Relaxed crystal structures

GaSnO2 (R-3m), relaxed in r2SCAN:
{"group": "R-3m", "cell": {"a": 3.046, "c": 19.797}, "sites": [["Ga", "3a", 0, 0, 0], ["Sn", "3b", 0, 0, 0.5], ["O", "6c", 0, 0, 0.3836]]}

TlGaO2 (R-3m), relaxed in r2SCAN:
{"group": "R-3m", "cell": {"a": 3.072, "c": 19.253}, "sites": [["Ga", "3a", 0, 0, 0], ["Tl", "3b", 0, 0, 0.5], ["O", "6c", 0, 0, 0.2812]]}

TlGaO2 (P-1), relaxed in r2SCAN:
{"group": "P-1", "cell": {"a": 5.158, "b": 5.167, "c": 8.126, "alpha": 83.71, "beta": 77.54, "gamma": 60.1}, "sites": [["Tl", "1a", 0, 0, 0], ["Tl", "2i", 0.2794, 0.3353, 0.1572], ["Ga", "1f", 0.5, 0, 0.5], ["Ga", "2i", 0.169, 0.6685, 0.4996], ["O", "2i", 0.1114, 0.34, 0.6344], ["O", "2i", 0.2083, 0.0091, 0.3713], ["O", "2i", 0.4631, 0.6682, 0.6276]]}

TlGaO2 (P21/m), relaxed in r2SCAN:
{"group": "P2_1/m", "cell": {"a": 5.069, "b": 3.058, "c": 8.38, "beta": 98.76}, "sites": [["Ga", "2e", 0.2493, 0.25, 0.011], ["Tl", "2e", 0.7144, 0.25, 0.3482], ["O", "2e", 0.9368, 0.25, 0.1184], ["O", "2e", 0.5373, 0.25, 0.8709]]}

AgGaO2 (P-4m2), relaxed in r2SCAN:
{"group": "P-4m2", "cell": {"a": 3.081, "c": 5.642}, "sites": [["Ga", "1a", 0, 0, 0], ["Ag", "1c", 0.5, 0.5, 0.5], ["O", "2g", 0, 0.5, 0.182]]}

CuGaO2 (P-4m2), relaxed in r2SCAN:
{"group": "P-4m2", "cell": {"a": 3.103, "c": 4.861}, "sites": [["Ga", "1a", 0, 0, 0], ["Cu", "1c", 0.5, 0.5, 0.5], ["O", "2g", 0, 0.5, 0.2111]]}

AuGaO2 (I-4m2), relaxed in r2SCAN:
{"group": "I-4m2", "cell": {"a": 3.107, "c": 12.149}, "sites": [["Ga", "2a", 0, 0, 0], ["Au", "2c", 0, 0.5, 0.25], ["O", "4f", 0, 0.5, 0.0813]]}

AuGaO2 (P63/mmc), relaxed in r2SCANh:
{"group": "P6_3/mmc", "cell": {"a": 2.998, "c": 12.259}, "sites": [["Au", "2c", "1/3", "2/3", 0.25], ["Ga", "2a", 0, 0, 0], ["O", "4f", "1/3", "2/3", 0.0802]]}

HgGaO2 (C2/m), relaxed in r2SCANh:
{"group": "C2/m", "cell": {"a": 17.72, "b": 3.035, "c": 5.037, "beta": 114.73}, "sites": [["Hg", "4i", 0.0745, 0, 0.0244], ["Ga", "4i", 0.2383, 0, 0.7231], ["O", "4i", 0.1909, 0, 1.0057], ["O", "4i", 0.3165, 0, 0.5304]]}

HgGaO2 (C2/m), relaxed in r2SCANh:
{"group": "C2/m", "cell": {"a": 5.873, "b": 3.402, "c": 11.375, "beta": 101.5}, "sites": [["Hg", "4i", 0.0447, 0, 0.3934], ["Ga", "4i", 0.2076, 0, 0.1096], ["O", "4i", 0.8616, 0, 0.0737], ["O", "4i", 0.2813, 0, 0.2683]]}

HgGaO2 (C2/m), relaxed in r2SCAN:
{"group": "C2/m", "cell": {"a": 5.889, "b": 3.413, "c": 11.4, "beta": 101.72}, "sites": [["Hg", "4i", 0.0478, 0, 0.3941], ["Ga", "4i", 0.2083, 0, 0.1099], ["O", "4i", 0.8621, 0, 0.0739], ["O", "4i", 0.2846, 0, 0.269]]}

HgGaO2 (C2/m), relaxed in r2SCANh:
{"group": "C2/m", "cell": {"a": 18.921, "b": 3.026, "c": 3.803, "beta": 98.02}, "sites": [["Hg", "4i", 0.0592, 0, 0.216], ["Ga", "4i", 0.7024, 0, 0.7175], ["O", "4i", 0.1355, 0, 0.6718], ["O", "4i", 0.7228, 0, 0.2305]]}

HgGaO2 (C2/m), relaxed in r2SCAN:
{"group": "C2/m", "cell": {"a": 18.934, "b": 3.028, "c": 3.819, "beta": 97.82}, "sites": [["Hg", "4i", 0.0589, 0, 0.2177], ["Ga", "4i", 0.7023, 0, 0.7183], ["O", "4i", 0.1351, 0, 0.675], ["O", "4i", 0.7228, 0, 0.231]]}

HgGaO2 (P-1), relaxed in r2SCAN:
{"group": "P-1", "cell": {"a": 3.026, "b": 3.82, "c": 9.32, "alpha": 97.76, "beta": 91.47, "gamma": 90.3}, "sites": [["Hg", "2i", 0.1254, 0.2113, 0.1157], ["Ga", "2i", 0.2579, 0.2814, 0.597], ["O", "2i", 0.2325, 0.6746, 0.2662], ["O", "2i", 0.2542, 0.7689, 0.5553]]}

HgGaO2 (P2/m), relaxed in r2SCANh:
{"group": "P2/m", "cell": {"a": 5.046, "b": 3.036, "c": 16.229, "beta": 98.93}, "sites": [["Hg", "1a", 0, 0, 0], ["Hg", "1h", 0.5, 0.5, 0.5], ["Hg", "2m", 0.85, 0, 0.1469], ["Ga", "2m", 0.3849, 0, 0.3105], ["Ga", "2n", 0.9216, 0.5, 0.3351], ["O", "2m", 0.7134, 0, 0.2642], ["O", "2n", 0.1888, 0.5, 0.2552], ["O", "2n", 0.5913, 0.5, 0.3832], ["O", "2m", 0.1189, 0, 0.3879]]}

HgGaO2 (C2/m), relaxed in r2SCAN:
{"group": "C2/m", "cell": {"a": 18.733, "b": 3.035, "c": 11.985, "beta": 91.94}, "sites": [["Hg", "4i", 0.0629, 0, 0.9608], ["Hg", "4i", 0.1107, 0, 0.6315], ["Hg", "4i", 0.0156, 0, 0.2891], ["Ga", "4i", 0.718, 0, 0.8999], ["Ga", "4i", 0.6638, 0, 0.2064], ["Ga", "4i", 0.2144, 0, 0.4007], ["O", "4i", 0.1545, 0, 0.8659], ["O", "4i", 0.0988, 0, 0.1772], ["O", "4i", 0.212, 0, 0.5646], ["O", "4i", 0.7093, 0, 0.0629], ["O", "4i", 0.7656, 0, 0.7579], ["O", "4i", 0.6505, 0, 0.3697]]}
